Relaxed crystal structures

Cu3ScO6 (P-3m1), relaxed in r2SCAN:
{"group": "P-3m1", "cell": {"a": 5.874, "c": 3.647}, "sites": [["Cu", "3e", 0.5, 0, 0], ["Sc", "1b", 0, 0, 0.5], ["O", "6i", 0.1855, 0.8145, 0.2332]]}
